Relaxed point defects in AuSe2Rb3 (R-3c)

Each is one defect in a periodic cell, named by the atoms that it adds and removes. Nearby atoms may have rearranged, and its site needn't be the most stable one. Unless it was free, the lattice is the bulk crystal's, which may come from another functional.

One Se vacancy (Au8Rb24Se15, charge +2), relaxed in r2SCAN+rVV10:
47
Lattice="0 10.7028 6.1529 9.2689 -5.3514 6.1529 9.2689 5.3514 -6.1529" pbc="T T T"
Au 9.277 5.358 -6.055
Au 4.668 2.707 -3.078
Au 13.858 2.692 -3.081
Au 9.277 10.657 -3.08
Rb 7.865 2.887 -1.327
Rb 12.108 5.369 -1.324
Rb 7.833 7.798 -1.326
Se 4.608 2.681 -0.65
Se 13.918 2.65 -0.654
Se 9.284 10.722 -0.652
Se 9.274 5.347 0.592
Rb 5.969 0.34 1.546
Rb 15.183 0.395 1.495
Rb 2.018 2.714 1.498
Rb 15.263 5.004 1.546
Rb 6.574 10.714 1.543
Rb 10.598 12.952 1.494
Rb 11.217 2.671 1.559
Rb 5.982 5.006 1.562
Rb 10.612 8.377 1.564
Se 9.27 -0.003 2.393
Se 4.634 8.022 2.394
Se 13.906 8.035 2.393
Au 9.272 5.347 3.036
Se 4.611 2.66 3.702
Se 13.929 2.669 3.698
Se 9.264 10.736 3.699
Rb 7.877 -2.235 4.535
Rb 16.537 7.934 4.537
Rb 3.396 10.359 4.516
Rb 11.953 0.011 4.579
Rb 7.921 2.321 4.608
Rb 3.298 5.704 4.576
Rb 12.568 5.703 4.606
Rb 7.309 8.048 4.608
Rb 12.551 10.346 4.581
Se 9.261 5.37 5.47
Au 4.63 2.688 6.127
Au 13.896 2.672 6.126
Au 9.275 10.704 6.126
Se 9.274 -0.065 6.799
Se 4.56 8.068 6.801
Se 13.964 8.068 6.803
Rb 10.618 2.974 7.639
Rb 6.53 5.383 7.644
Rb 10.66 7.713 7.645
Se 9.264 5.342 10.022

One Rb vacancy (Au8Rb23Se16, charge -1), loosely relaxed in r2SCAN+rVV10:
47
Lattice="0 10.7028 6.1529 9.2689 -5.3514 6.1529 9.2689 5.3514 -6.1529" pbc="T T T"
Se 9.126 5.315 -3.795
Au 9.265 10.689 -3.059
Rb 7.941 7.667 -1.579
Rb 7.941 3.034 -1.513
Se 14.004 2.547 -0.715
Se 4.613 2.658 -0.626
Se 9.284 10.729 -0.631
Se 9.126 5.386 0.705
Rb 11.256 2.821 1.299
Rb 15.165 4.998 1.364
Rb 10.682 8.305 1.415
Rb 5.875 5.045 1.505
Rb 6.609 10.701 1.527
Rb 15.144 0.304 1.558
Rb 10.685 13.1 1.647
Rb 5.898 0.348 1.697
Rb 1.987 2.528 1.763
Se 9.292 0.075 2.39
Se 4.614 8.078 2.397
Se 13.934 8.005 2.458
Au 9.215 5.37 3.123
Au 4.618 13.344 3.097
Se 13.88 2.69 3.686
Se 9.283 10.675 3.689
Se 4.732 2.799 3.779
Rb 8.002 -2.354 4.596
Rb 11.938 -0.002 4.607
Rb 8.002 2.348 4.616
Rb 12.541 5.7 4.593
Rb 3.286 5.757 4.621
Rb 7.324 8.019 4.582
Rb 16.591 8.032 4.635
Rb 12.552 10.293 4.594
Rb 3.275 10.351 4.621
Se 9.294 5.372 5.557
Au 13.885 2.705 6.117
Au 9.267 10.716 6.12
Au 18.483 10.685 6.093
Au 4.699 2.743 6.179
Se 9.29 -0.079 6.824
Se 4.668 8.046 6.755
Se 13.88 7.972 6.818
Rb 10.595 2.983 7.681
Rb 6.569 5.348 7.682
Rb 10.593 7.715 7.689
Au 4.696 7.962 9.188
Se 9.29 5.328 9.812

One interstitial Se atom (Au8Rb24Se17, charge -2), relaxed in r2SCAN+rVV10:
49
Lattice="0 10.7028 6.1529 9.2689 -5.3514 6.1529 9.2689 5.3514 -6.1529" pbc="T T T"
Se 9.318 5.354 -3.706
Rb 7.848 3.073 -1.567
Rb 7.988 7.793 -1.557
Rb 11.981 5.444 -1.469
Se 13.851 2.717 -0.663
Se 4.602 2.598 -0.56
Se 9.909 10.851 -0.6
Au 0.032 0.006 0.015
Au 9.212 -0.021 0.047
Se 9.235 5.348 0.63
Rb 11.074 2.571 1.422
Rb 5.876 5.16 1.354
Rb 15.278 0.429 1.537
Rb 5.966 0.377 1.554
Rb 1.927 2.749 1.638
Rb 10.527 8.415 1.553
Rb 10.767 13.084 1.621
Rb 15.1 4.982 1.706
Rb 6.519 10.958 1.789
Se 4.701 8.17 2.321
Se 13.812 8.154 2.344
Se 9.146 -0.093 2.474
Au 4.689 -2.617 3.074
Au 9.162 5.337 3.058
Au 13.773 -2.566 3.168
Au 0.211 5.416 3.169
Se 13.472 2.269 3.573
Se 4.712 2.679 3.644
Se 9.334 10.79 3.785
Rb 12.428 5.714 4.505
Rb 3.705 5.788 4.52
Rb 7.325 8.096 4.516
Rb 3.292 10.308 4.586
Rb 12.592 10.386 4.605
Rb 7.889 -2.337 4.722
Rb 11.761 -0.183 4.725
Rb 7.923 2.283 4.664
Rb 16.62 7.949 4.686
Se 15.475 4.995 4.924
Se 9.122 5.355 5.49
Au 13.89 2.787 5.967
Au 4.622 2.751 6.079
Se 4.772 8.089 6.799
Se 9.121 -0.02 6.902
Se 13.737 8.248 6.905
Rb 10.701 2.976 7.613
Rb 10.527 7.644 7.657
Rb 6.598 5.364 7.761
Se 9.284 5.373 9.891

One interstitial Se atom (Au8Rb24Se17, charge -1, atomic moments summing to 0.7 μB), loosely relaxed in r2SCAN+rVV10:
49
Lattice="0 10.7028 6.1529 9.2689 -5.3514 6.1529 9.2689 5.3514 -6.1529" pbc="T T T"
Se 9.324 5.309 -3.734
Rb 8.17 7.638 -1.59
Rb 7.877 3.061 -1.544
Rb 11.983 5.41 -1.499
Se 13.876 2.711 -0.65
Se 4.607 2.654 -0.591
Se 9.628 10.852 -0.598
Au 9.234 -0.008 0.048
Au 9.275 16.021 -0.007
Se 9.262 5.335 0.653
Rb 5.923 5.126 1.435
Rb 15.285 0.428 1.549
Rb 11.106 2.609 1.454
Rb 5.968 0.392 1.551
Rb 1.926 2.708 1.576
Rb 15.144 5.033 1.576
Rb 10.533 8.412 1.558
Rb 10.735 13.054 1.609
Rb 6.555 10.938 1.8
Se 4.664 8.147 2.365
Se 13.822 8.141 2.363
Se 9.186 -0.05 2.476
Au 4.68 -2.623 3.079
Au 13.804 -2.567 3.137
Au 9.216 5.339 3.078
Au 0.139 5.414 3.139
Se 13.585 2.469 3.628
Se 4.658 2.713 3.663
Se 9.312 10.764 3.781
Rb 3.5 5.787 4.565
Rb 12.445 5.822 4.563
Rb 16.523 7.952 4.646
Rb 7.322 8.071 4.557
Rb 3.263 10.344 4.614
Rb 12.573 10.407 4.604
Rb 7.911 -2.347 4.687
Rb 11.826 -0.09 4.689
Rb 7.905 2.314 4.652
Se 15.519 4.773 4.874
Se 9.179 5.361 5.505
Au 13.931 2.814 6.043
Au 4.597 2.753 6.095
Se 4.725 8.087 6.802
Se 9.185 -0.009 6.864
Se 13.777 8.21 6.871
Rb 10.65 3.011 7.639
Rb 6.587 5.374 7.724
Rb 10.536 7.656 7.695
Se 9.241 5.325 9.876

One interstitial Au atom (Au9Rb24Se16, charge +1), loosely relaxed in r2SCAN+rVV10:
49
Lattice="0 10.7028 6.1529 9.2689 -5.3514 6.1529 9.2689 5.3514 -6.1529" pbc="T T T"
Se 9.215 5.284 -3.681
Au 13.909 2.663 -3.033
Rb 7.961 7.746 -1.63
Rb 7.962 2.958 -1.451
Rb 11.972 5.352 -1.54
Se 9.488 10.723 -0.748
Se 13.866 2.603 -0.606
Se 4.642 2.709 -0.586
Au 9.357 -0.025 0.084
Se 9.212 5.418 0.6
Rb 11.147 2.696 1.513
Rb 15.261 4.977 1.474
Rb 5.895 5.157 1.481
Rb 10.685 8.378 1.48
Rb 7.177 10.709 1.536
Rb 15.163 0.194 1.592
Rb 5.994 0.376 1.597
Rb 1.878 2.656 1.557
Rb 10.688 13.029 1.592
Se 13.936 7.978 2.382
Se 4.483 8.384 2.353
Se 9.261 -0.016 2.494
Au 9.126 5.423 3.019
Au 4.593 13.276 3.167
Se 13.909 2.645 3.656
Se 4.595 2.749 3.676
Se 9.488 10.684 3.821
Rb 12.361 5.65 4.317
Rb 7.878 -2.351 4.648
Rb 11.937 0.002 4.613
Rb 7.878 2.35 4.575
Rb 3.421 5.809 4.577
Rb 16.568 7.883 4.566
Rb 12.691 10.245 4.648
Rb 7.302 8.17 4.66
Rb 3.092 10.406 4.905
Se 9.13 5.405 5.444
Au 4.635 2.691 6.104
Au 13.863 2.781 6.056
Au 18.396 10.63 6.206
Se 9.258 0.015 6.731
Se 4.669 8.076 6.841
Se 13.749 7.667 6.871
Rb 10.416 3.103 7.638
Rb 6.522 5.35 7.687
Au 13.317 5.351 7.69
Rb 10.416 7.599 7.742
Au 9.356 0.024 9.142
Se 9.128 5.297 9.934

Se in place of one Rb atom (Au8Rb23Se17, charge +1), loosely relaxed in r2SCAN+rVV10:
48
Lattice="0 10.7028 6.1529 9.2689 -5.3514 6.1529 9.2689 5.3514 -6.1529" pbc="T T T"
Se 9.059 5.346 -3.886
Au 4.625 2.702 -3.015
Rb 7.977 3.014 -1.658
Rb 8.025 7.728 -1.673
Se 13.669 3.195 -0.851
Se 12.225 5.253 -0.852
Se 4.667 2.687 -0.573
Se 9.337 10.733 -0.623
Au 9.24 0.018 -0.019
Au 4.652 8.01 -0.001
Au 13.934 8.029 0.303
Se 9.522 5.354 0.391
Rb 6.205 5.116 1.276
Rb 5.919 0.295 1.484
Rb 15.088 0.391 1.544
Rb 10.699 8.401 1.526
Rb 6.581 10.689 1.513
Rb 1.909 2.529 1.605
Rb 11.202 2.625 1.614
Rb 10.602 13.137 1.552
Rb 15.207 5.104 1.664
Se 9.193 0.019 2.414
Se 4.652 7.922 2.424
Se 14.029 8.256 2.684
Au 9.398 5.33 2.829
Au 0.028 5.365 3.101
Se 13.906 2.686 3.73
Se 9.301 10.688 3.705
Se 4.208 1.855 4.229
Rb 7.361 8.024 4.544
Rb 3.286 10.365 4.545
Rb 7.878 -2.299 4.583
Rb 3.349 5.517 4.595
Rb 12.592 5.739 4.629
Rb 11.913 -0.031 4.651
Rb 7.796 2.204 4.676
Rb 12.554 10.537 4.688
Rb 16.701 8.095 4.758
Se 9.24 5.252 5.243
Se 4.649 7.942 6.684
Se 9.235 -0.071 6.83
Se 13.868 8.049 6.86
Rb 10.555 7.713 7.542
Rb 10.621 3.007 7.635
Rb 6.693 5.392 7.599
Au 4.554 8.129 9.076
Se 9.305 5.433 9.736
Au 9.169 5.43 12.165

Se in place of one Rb atom (Au8Rb23Se17, charge +3), loosely relaxed in r2SCAN+rVV10:
48
Lattice="0 10.7028 6.1529 9.2689 -5.3514 6.1529 9.2689 5.3514 -6.1529" pbc="T T T"
Se 9.428 5.334 -3.571
Au 4.646 2.703 -3.02
Rb 8.012 7.834 -1.594
Rb 7.987 2.872 -1.543
Se 11.758 5.273 -1.504
Se 13.301 3.456 -0.936
Se 9.33 10.772 -0.652
Se 4.671 2.706 -0.592
Au 0.15 0.038 0.172
Au 13.77 7.796 0.195
Se 9.527 5.365 0.4
Rb 6.186 5.155 1.224
Rb 5.963 0.298 1.399
Rb 1.904 2.742 1.441
Rb 10.657 8.448 1.532
Rb 6.587 10.702 1.535
Rb 10.64 12.982 1.545
Rb 11.191 2.567 1.647
Rb 15.255 5.07 1.701
Rb 15.396 0.231 1.788
Se 9.181 -0.006 2.428
Se 4.646 7.935 2.377
Se 14.025 8.209 2.531
Au 9.481 5.328 2.814
Au 4.498 -2.443 2.904
Se 13.948 2.657 3.683
Se 9.329 10.635 3.733
Se 3.919 1.822 4.095
Rb 7.372 7.994 4.505
Rb 7.751 -2.22 4.599
Rb 11.911 0.006 4.621
Rb 7.739 2.209 4.649
Rb 3.337 5.547 4.578
Rb 12.66 5.747 4.637
Rb 3.362 10.325 4.583
Rb 16.657 8.079 4.737
Rb 12.603 10.512 4.658
Se 9.279 5.228 5.194
Au 13.927 2.664 6.106
Au 9.269 10.656 6.155
Se 4.73 7.881 6.717
Se 9.204 0.015 6.806
Se 13.9 8.102 6.862
Rb 10.606 3.046 7.696
Rb 6.801 5.36 7.666
Rb 10.59 7.678 7.662
Au 9.284 0.062 9.23
Se 9.276 5.48 10.084

Se in place of one Rb atom (Au8Rb23Se17, charge -1), loosely relaxed in r2SCAN+rVV10:
48
Lattice="0 10.7028 6.1529 9.2689 -5.3514 6.1529 9.2689 5.3514 -6.1529" pbc="T T T"
Se 8.963 5.315 -3.778
Au 9.307 10.661 -2.974
Rb 7.868 7.698 -1.558
Rb 7.884 3.021 -1.542
Se 13.98 2.554 -0.721
Se 4.545 2.672 -0.653
Se 9.29 10.74 -0.548
Au 18.372 0.041 -0.04
Se 8.962 5.395 0.709
Rb 11.241 2.958 1.258
Rb 6.088 0.38 1.396
Rb 10.652 8.241 1.424
Rb 15.217 4.99 1.484
Rb 6.532 10.673 1.516
Rb 15.011 0.335 1.557
Rb 5.755 4.973 1.559
Rb 10.691 13.186 1.693
Rb 1.959 2.379 1.782
Se 9.42 0.125 2.309
Se 4.543 8.028 2.426
Se 13.928 8.04 2.54
Au 9.076 5.302 3.126
Se 9.25 10.668 3.619
Se 13.807 2.726 3.718
Se 4.678 2.64 3.86
Se 4.696 0.057 4.433
Rb 7.907 -2.184 4.542
Rb 7.309 8.001 4.537
Rb 11.91 0.018 4.628
Rb 12.426 5.708 4.594
Rb 3.202 10.362 4.608
Rb 12.534 10.361 4.57
Rb 7.927 2.142 4.672
Rb 3.293 5.702 4.691
Rb 16.597 8.045 4.692
Se 9.167 5.267 5.557
Au 9.319 10.73 6.043
Au 13.807 2.699 6.147
Au 4.679 2.824 6.282
Se 4.659 8.081 6.711
Se 13.821 7.97 6.792
Se 9.361 -0.155 6.913
Rb 10.537 7.688 7.649
Rb 10.516 2.982 7.738
Rb 6.514 5.418 7.759
Au 13.824 7.985 9.222
Au 4.669 8.053 9.155
Se 9.225 5.41 9.839

Se in place of one Rb atom (Au8Rb23Se17, charge -2, atomic moments summing to 0.7 μB), loosely relaxed in r2SCAN+rVV10:
48
Lattice="0 10.7028 6.1529 9.2689 -5.3514 6.1529 9.2689 5.3514 -6.1529" pbc="T T T"
Se 9.043 5.286 -3.748
Au 9.282 10.675 -2.972
Rb 7.904 7.71 -1.601
Rb 7.912 2.989 -1.497
Se 14.093 2.004 -0.672
Se 4.562 2.738 -0.663
Se 9.232 10.778 -0.542
Se 9.051 5.386 0.681
Rb 11.365 2.932 1.134
Rb 10.691 8.258 1.325
Rb 6.085 0.544 1.45
Rb 15.197 4.852 1.409
Rb 5.791 5.219 1.369
Rb 6.557 10.697 1.531
Rb 15.059 0.134 1.717
Rb 10.743 13.143 1.791
Rb 2.123 2.342 1.969
Se 9.436 0.133 2.312
Se 13.923 7.874 2.412
Se 4.481 8.199 2.414
Au 9.109 5.318 3.107
Au 4.68 -2.532 3.161
Se 9.215 10.616 3.626
Se 13.836 2.654 3.713
Se 4.81 3.343 3.765
Se 4.775 -0.083 4.418
Rb 12.411 5.643 4.53
Rb 12.441 10.072 4.531
Rb 7.878 -2.21 4.578
Rb 11.871 0.02 4.641
Rb 7.829 2.153 4.643
Rb 7.23 7.965 4.56
Rb 3.176 6.007 4.713
Rb 16.511 8.055 4.657
Rb 3.17 10.42 4.691
Se 9.156 5.29 5.545
Au 4.664 2.847 6.135
Au 13.786 2.773 6.135
Au 9.306 10.707 6.052
Au 18.395 10.694 6.137
Se 13.763 7.849 6.794
Se 4.68 8.217 6.826
Se 9.366 -0.179 6.922
Rb 10.456 2.993 7.704
Rb 10.483 7.659 7.678
Rb 6.404 5.413 7.777
Au 13.787 7.936 9.225
Se 9.197 5.371 9.854

Se in place of one Au atom (Au7Rb24Se17, charge +1), relaxed in r2SCAN+rVV10:
48
Lattice="0 10.7028 6.1529 9.2689 -5.3514 6.1529 9.2689 5.3514 -6.1529" pbc="T T T"
Se 9.345 5.464 -4.027
Au 13.897 2.679 -3.053
Rb 7.951 3.042 -1.55
Rb 11.973 5.366 -1.53
Rb 7.881 7.681 -1.525
Se 4.677 2.71 -0.674
Se 9.312 10.635 -0.657
Se 13.866 2.69 -0.626
Au 9.282 0 0.019
Se 9.264 5.356 0.653
Rb 6.018 0.345 1.534
Rb 2.045 2.799 1.474
Rb 5.985 5.016 1.545
Rb 15.212 5.018 1.499
Rb 10.632 12.969 1.508
Rb 15.024 0.42 1.649
Rb 11.19 2.685 1.561
Rb 10.584 8.377 1.567
Rb 6.61 10.694 1.551
Se 13.856 8.055 2.371
Se 9.293 -0.036 2.45
Se 4.636 8.025 2.451
Au 0.034 5.304 3.067
Au 9.266 5.359 3.095
Au 4.664 13.384 3.055
Se 4.646 2.653 3.677
Se 9.268 10.73 3.744
Se 13.88 2.766 3.756
Rb 16.44 7.669 4.416
Rb 11.964 0.045 4.634
Rb 7.934 2.34 4.593
Rb 3.33 5.679 4.634
Rb 12.519 5.748 4.598
Rb 7.336 8.033 4.627
Rb 12.569 10.36 4.593
Rb 7.873 -2.279 4.671
Rb 3.498 10.335 4.666
Se 9.263 5.356 5.538
Au 4.625 2.68 6.102
Au 13.894 2.713 6.18
Se 17.773 10.059 6.19
Se 9.255 0.029 6.797
Se 4.661 8 6.831
Se 13.957 8.036 6.78
Rb 10.623 3.023 7.73
Rb 10.667 7.702 7.692
Rb 6.606 5.353 7.754
Se 9.439 5.427 10.273

Rb in place of one Se atom (Au8Rb25Se15, charge +1), relaxed in r2SCAN+rVV10:
48
Lattice="0 10.7028 6.1529 9.2689 -5.3514 6.1529 9.2689 5.3514 -6.1529" pbc="T T T"
Au 9.271 5.344 -5.323
Rb 8.022 3.41 -2.36
Rb 7.973 7.767 -1.805
Rb 12.02 5.458 -1.73
Se 13.903 2.781 -0.811
Se 4.897 2.739 -0.729
Se 9.268 10.702 -0.721
Se 9.265 5.436 0.35
Rb 7.648 2.71 1.249
Rb 15.225 0.478 1.294
Rb 2.065 2.631 1.296
Rb 5.783 5.449 1.304
Rb 10.679 13.019 1.29
Rb 11.363 2.736 1.407
Rb 15.347 5.049 1.439
Rb 10.643 8.439 1.445
Rb 6.567 10.825 1.432
Rb 5.861 -0.031 1.514
Se 13.976 8.067 2.184
Se 9.276 0.009 2.338
Se 4.521 8.3 2.323
Au 9.261 5.401 2.804
Au 13.969 -2.587 2.999
Au 0.072 5.357 3.01
Se 4.829 2.699 3.454
Se 13.954 2.735 3.612
Se 9.267 10.879 3.625
Rb 3.311 5.662 4.403
Rb 7.312 8.116 4.448
Rb 12.571 10.38 4.429
Rb 12.019 0.025 4.463
Rb 12.611 5.815 4.473
Rb 7.993 -2.344 4.629
Rb 16.635 8.133 4.613
Rb 3.272 10.446 4.653
Rb 7.998 2.289 4.801
Se 9.294 5.412 5.225
Au 4.733 2.706 5.904
Au 13.849 2.876 6.036
Au 9.287 10.765 6.044
Se 4.648 7.806 6.645
Se 9.435 -0.013 6.746
Se 13.849 8.154 6.728
Rb 10.512 3.184 7.731
Rb 6.781 5.365 7.673
Rb 10.574 7.602 7.676
Au 4.619 7.931 9.079
Se 9.309 5.409 10.166

Rb in place of one Se atom (Au8Rb25Se15, charge +3), relaxed in r2SCAN+rVV10:
48
Lattice="0 10.7028 6.1529 9.2689 -5.3514 6.1529 9.2689 5.3514 -6.1529" pbc="T T T"
Au 4.751 2.717 -3.048
Rb 6.359 5.286 -1.633
Rb 12.029 5.399 -1.36
Rb 7.995 8.203 -1.32
Rb 8.012 2.42 -0.96
Se 13.881 2.745 -0.74
Se 4.648 2.675 -0.601
Se 9.441 10.966 -0.634
Se 9.129 5.36 0.432
Rb 15.443 0.488 0.995
Rb 2.038 2.733 1.512
Rb 11.254 2.679 1.538
Rb 15.28 5.05 1.472
Rb 10.699 8.327 1.479
Rb 5.944 0.294 1.623
Rb 6.69 10.756 1.559
Rb 10.667 12.983 1.661
Rb 6.017 4.98 1.914
Se 4.684 8.057 2.263
Se 9.295 -0.034 2.353
Se 13.979 8.059 2.415
Au 9.299 5.328 2.886
Au 0.101 5.436 3.087
Se 14.043 2.622 3.552
Se 4.586 2.623 3.743
Se 9.394 10.516 3.673
Rb 7.901 -2.193 4.506
Rb 16.609 8.002 4.513
Rb 3.453 10.355 4.451
Rb 11.851 0.01 4.554
Rb 7.927 2.266 4.616
Rb 12.685 5.686 4.601
Rb 3.361 5.752 4.558
Rb 7.346 7.973 4.553
Rb 12.635 10.336 4.564
Se 9.358 5.292 5.314
Au 13.99 2.631 6.003
Au 9.422 10.448 6.106
Au 4.657 2.688 6.157
Au 0.293 10.671 6.162
Se 4.597 8.073 6.733
Se 9.293 -0.067 6.823
Se 14.075 8.118 6.844
Rb 10.643 3.003 7.617
Rb 6.597 5.393 7.569
Rb 10.752 7.636 7.597
Au 4.62 8.059 9.151
Se 9.268 5.423 9.959

Rb in place of one Se atom (Au8Rb25Se15, charge -1), loosely relaxed in r2SCAN+rVV10:
48
Lattice="0 10.7028 6.1529 9.2689 -5.3514 6.1529 9.2689 5.3514 -6.1529" pbc="T T T"
Au 9.3 5.347 -6.115
Rb 9.217 5.292 -2.813
Rb 12.448 5.45 -1.06
Rb 7.576 8.089 -1.067
Rb 7.737 2.508 -1.012
Se 14.019 2.598 -0.669
Se 4.49 2.611 -0.633
Se 9.284 10.861 -0.638
Se 9.257 5.355 0.43
Rb 11.176 2.591 1.388
Rb 5.915 5.086 1.395
Rb 10.699 8.386 1.401
Rb 15.26 0.372 1.5
Rb 1.918 2.64 1.52
Rb 10.621 13.056 1.504
Rb 5.849 0.249 1.622
Rb 15.376 4.943 1.601
Rb 6.567 10.863 1.617
Se 9.203 -0.066 2.381
Se 13.988 8.006 2.375
Se 4.611 8.125 2.373
Au 9.275 5.344 2.876
Au 13.911 -2.636 3.077
Au 0.013 5.337 3.072
Se 13.73 2.703 3.655
Se 4.73 2.801 3.659
Se 9.338 10.567 3.666
Rb 11.917 -0.05 4.52
Rb 7.991 2.297 4.549
Rb 3.263 5.757 4.501
Rb 7.277 7.983 4.541
Rb 12.63 10.348 4.51
Rb 8.05 -2.505 4.624
Rb 12.554 5.777 4.55
Rb 16.682 8.228 4.623
Rb 3.078 10.339 4.614
Se 9.274 5.344 5.299
Au 13.714 2.744 6.1
Au 4.774 2.801 6.102
Au 9.315 10.509 6.109
Se 4.597 7.988 6.746
Se 9.319 -0.029 6.778
Se 13.906 8.097 6.783
Rb 6.627 5.378 7.544
Rb 10.559 3.047 7.57
Rb 10.621 7.62 7.56
Au 4.613 8.013 9.193
Se 9.26 5.357 9.534

Rb in place of one Se atom (Au8Rb25Se15, charge +2, atomic moments summing to 0.4 μB), relaxed in r2SCAN+rVV10:
48
Lattice="0 10.7028 6.1529 9.2689 -5.3514 6.1529 9.2689 5.3514 -6.1529" pbc="T T T"
Au 9.272 5.353 -5.824
Rb 7.984 3.316 -2.257
Rb 7.905 7.839 -1.631
Rb 12.123 5.482 -1.549
Se 13.93 2.749 -0.807
Se 4.903 2.742 -0.722
Se 9.277 10.741 -0.72
Se 9.265 5.424 0.381
Rb 15.206 0.477 1.321
Rb 2.12 2.664 1.336
Rb 7.646 2.716 1.326
Rb 5.785 5.443 1.323
Rb 10.663 13.001 1.315
Rb 11.365 2.721 1.412
Rb 15.344 5.042 1.442
Rb 6.574 10.815 1.436
Rb 5.865 -0.022 1.525
Rb 10.628 8.447 1.457
Se 13.95 8.066 2.186
Se 9.288 0.013 2.342
Se 4.525 8.292 2.305
Au 9.265 5.4 2.84
Au 13.98 -2.584 3.001
Au 0.072 5.343 3.01
Se 4.842 2.709 3.467
Se 13.957 2.738 3.597
Se 9.255 10.869 3.631
Rb 3.312 5.673 4.403
Rb 12.558 10.38 4.435
Rb 12.032 0.037 4.47
Rb 12.596 5.8 4.473
Rb 16.541 8.013 4.515
Rb 7.309 8.108 4.454
Rb 7.963 -2.256 4.566
Rb 3.391 10.45 4.589
Rb 8.002 2.289 4.837
Se 9.291 5.411 5.266
Au 4.738 2.731 5.912
Au 13.85 2.872 6.021
Au 9.276 10.781 6.05
Se 4.609 7.843 6.644
Se 9.434 -0.046 6.746
Se 13.88 8.151 6.731
Rb 6.698 5.374 7.629
Rb 10.613 7.667 7.624
Rb 10.543 3.121 7.693
Au 4.603 7.944 9.08
Se 9.304 5.382 10.176

Au in place of one Rb atom (Au9Rb23Se16, charge +2), loosely relaxed in r2SCAN+rVV10:
48
Lattice="0 10.7028 6.1529 9.2689 -5.3514 6.1529 9.2689 5.3514 -6.1529" pbc="T T T"
Se 9.202 5.337 -3.779
Au 4.639 2.689 -3.039
Rb 7.986 2.935 -1.659
Rb 8.057 7.797 -1.691
Se 13.447 3.523 -0.864
Au 11.768 5.461 -0.811
Se 4.689 2.665 -0.604
Se 9.338 10.771 -0.633
Au 4.666 8.014 0.002
Au 13.78 7.805 0.215
Se 9.567 5.329 0.321
Rb 6.206 5.134 1.205
Rb 6.009 0.294 1.405
Rb 10.649 8.45 1.531
Rb 6.584 10.696 1.518
Rb 1.945 2.571 1.566
Rb 11.248 2.595 1.62
Rb 10.612 13.086 1.568
Rb 15.203 0.322 1.664
Rb 15.303 5.079 1.712
Se 9.244 0.009 2.429
Se 4.663 7.923 2.428
Se 13.984 8.231 2.554
Au 9.466 5.318 2.77
Au 4.474 -2.393 2.981
Au 0.059 5.394 3.091
Se 13.947 2.702 3.734
Se 9.321 10.65 3.725
Se 4.139 1.585 4.156
Rb 7.804 -2.262 4.594
Rb 11.938 -0.024 4.648
Rb 3.359 5.509 4.613
Rb 12.613 5.755 4.625
Rb 7.35 8.027 4.573
Rb 3.288 10.329 4.592
Rb 7.748 2.145 4.666
Rb 16.669 8.091 4.724
Rb 12.609 10.588 4.651
Se 9.238 5.226 5.158
Au 9.213 -5.278 6.107
Au 9.282 10.698 6.151
Se 9.277 -0.055 6.823
Se 4.677 7.9 6.786
Se 13.884 8.076 6.838
Rb 10.634 3.03 7.645
Rb 6.74 5.34 7.588
Rb 10.585 7.687 7.597
Se 9.273 5.451 9.831

Au in place of one Rb atom (Au9Rb23Se16, charge +1, atomic moments summing to 0.7 μB), relaxed in r2SCAN+rVV10:
48
Lattice="0 10.7028 6.1529 9.2689 -5.3514 6.1529 9.2689 5.3514 -6.1529" pbc="T T T"
Se 9.122 5.342 -3.848
Au 4.643 2.698 -3.036
Rb 8.009 2.986 -1.655
Rb 8.082 7.755 -1.684
Se 13.498 3.356 -0.822
Au 11.897 5.508 -0.767
Se 4.701 2.683 -0.597
Se 9.339 10.771 -0.627
Au 9.265 0.01 -0.007
Au 4.681 8.002 0.014
Au 13.814 7.849 0.247
Se 9.639 5.341 0.343
Rb 6.25 5.115 1.259
Rb 5.967 0.296 1.459
Rb 10.658 8.449 1.541
Rb 6.583 10.7 1.518
Rb 15.14 0.385 1.561
Rb 1.938 2.537 1.588
Rb 11.242 2.585 1.608
Rb 10.618 13.116 1.568
Rb 15.257 5.069 1.663
Se 9.225 0.005 2.427
Se 4.663 7.912 2.44
Se 13.974 8.215 2.623
Au 9.48 5.32 2.798
Au 4.503 -2.452 2.979
Au 0.047 5.385 3.095
Se 13.952 2.689 3.748
Se 9.308 10.667 3.717
Se 4.194 1.732 4.132
Rb 7.786 -2.283 4.59
Rb 11.935 -0.029 4.647
Rb 3.369 5.477 4.617
Rb 12.601 5.735 4.625
Rb 7.354 8.03 4.581
Rb 3.282 10.344 4.585
Rb 12.591 10.591 4.649
Rb 7.738 2.158 4.67
Rb 16.668 8.095 4.722
Se 9.22 5.223 5.197
Se 4.669 7.917 6.747
Se 9.263 -0.064 6.825
Se 13.872 8.068 6.84
Rb 10.634 3.018 7.633
Rb 6.679 5.337 7.592
Rb 10.571 7.699 7.566
Se 9.277 5.441 9.762
Au 9.181 5.421 12.194
